Relaxed structures: In0.1875Ga0.8125As0.3125Sb0.6875/In0.4375Al0.5625As0.625Sb0.375 on InAs(001)

Each layer is strained to the substrate's lattice, and an alloy is one quasirandom cell.

Bulk In0.4375Al0.5625As0.625Sb0.375, strained in its (001) plane (9 Al, 10 As, 7 In and 6 Sb atoms), relaxed in r2SCAN+rVV10:
32
Lattice="8.6069 0 0 0 8.6069 0 0 0 11.891" pbc="T T T"
Al 4.312 4.273 0.476
In 4.251 0.046 0.615
In 8.588 4.265 0.557
In 0.091 0.057 0.654
Sb 2.281 4.226 2.145
As 2.202 0.104 2.244
Sb 6.312 4.196 2.175
Sb 6.444 0.076 2.303
Al 2.297 2.069 3.726
In 2.274 6.542 3.727
Al 6.296 2.174 3.866
In 6.313 6.401 3.871
Sb 0.025 2.22 5.153
As 4.262 2.118 5.303
Sb 0.04 6.386 5.362
As 4.242 6.482 5.491
Al 4.206 4.263 6.68
Al 4.295 0.035 6.788
Al 0.13 4.236 6.836
In 8.579 0.064 6.913
As 2.277 0.109 8.228
As 2.205 4.182 8.154
Sb 6.436 4.296 8.196
As 6.303 0.013 8.303
Al 2.2 2.159 9.596
In 2.189 6.437 9.589
Al 6.414 2.072 9.673
Al 6.415 6.544 9.683
As 0.027 2.121 10.874
As 4.283 2.223 10.975
As 8.535 6.498 11.006
As 4.378 6.396 11.092

A superlattice of the two layers (12 Al, 19 As, 20 Ga, 16 In and 29 Sb atoms), relaxed in r2SCAN:
96
Lattice="8.6069 0 0 0 8.6069 0 0 0 35.8608" pbc="T T T"
Ga 4.264 0.022 0.729
Ga 4.258 4.28 0.684
In 0.022 0.088 0.88
Ga 0.035 4.216 0.924
Sb 6.375 4.258 2.271
Sb 6.312 0.038 2.351
Sb 2.229 4.251 2.363
Sb 2.279 0.041 2.456
Ga 6.379 6.439 3.757
Ga 6.294 2.161 3.876
Ga 2.204 6.421 3.85
Ga 2.307 2.179 3.995
Sb 8.563 6.389 5.234
Sb 8.555 2.22 5.264
As 4.356 2.148 5.403
Sb 4.329 6.46 5.387
Ga 4.342 0.1 6.841
Ga 4.411 4.207 6.759
Ga 8.454 4.311 6.822
In 8.574 8.602 6.914
Sb 2.164 4.229 8.13
As 2.278 0.097 8.228
As 6.396 4.306 8.233
As 6.329 0 8.328
Ga 2.197 2.097 9.638
Ga 6.411 2.177 9.576
Ga 6.32 6.436 9.637
In 2.282 6.525 9.699
Sb 8.59 2.203 11.042
Sb 8.497 6.401 11.126
Sb 4.326 2.165 11.172
As 4.419 6.457 11.218
Ga 8.59 4.272 12.645
Ga 4.349 4.407 12.61
Ga 4.366 8.519 12.596
In 8.565 0.034 12.743
Sb 2.179 4.326 14.107
Sb 6.453 4.306 14.198
Sb 2.297 8.594 14.211
Sb 6.32 0.006 14.322
Ga 2.292 2.189 15.666
Ga 2.171 6.428 15.685
Ga 6.321 2.186 15.772
Ga 6.449 6.433 15.76
Sb 0.035 2.148 17.083
As 4.272 2.241 17.16
Sb 4.281 6.366 17.237
Sb 0.035 6.48 17.216
In 4.249 0.12 18.733
Al 4.278 4.163 18.672
In 0.116 0.07 18.924
In 0.019 4.26 18.861
As 2.256 0.13 20.44
Sb 2.316 4.191 20.4
Sb 6.292 4.176 20.353
Sb 6.412 0.082 20.463
In 2.315 6.554 21.893
Al 2.314 2.05 21.956
Al 6.293 2.162 22.041
In 6.288 6.4 22.017
Sb 0.019 2.209 23.312
As 4.283 2.11 23.49
Sb 0.04 6.385 23.466
As 4.254 6.48 23.663
Al 4.215 4.262 24.828
Al 4.305 0.029 24.937
In 8.577 0.044 25.038
Al 0.128 4.247 24.952
As 2.275 0.101 26.337
As 2.2 4.184 26.261
Sb 6.446 4.301 26.316
As 6.311 0.005 26.42
Al 2.199 2.156 27.679
In 2.191 6.434 27.686
Al 6.419 2.066 27.762
Al 6.419 6.546 27.785
As 0.03 2.115 28.932
As 4.283 2.217 29.041
As 8.537 6.501 29.081
As 4.38 6.404 29.17
Al 4.318 4.273 30.405
In 8.579 4.257 30.483
In 4.238 0.049 30.58
In 0.098 0.063 30.596
Sb 2.276 4.22 32.032
Sb 6.313 4.188 32.09
As 2.184 0.095 32.2
Sb 6.455 0.088 32.227
Al 2.289 2.099 33.621
In 2.243 6.499 33.634
Al 6.297 2.179 33.78
In 6.345 6.401 33.755
Sb 0.03 2.263 35.047
As 4.246 2.134 35.167
Sb 0.03 6.351 35.295
As 4.253 6.469 35.314
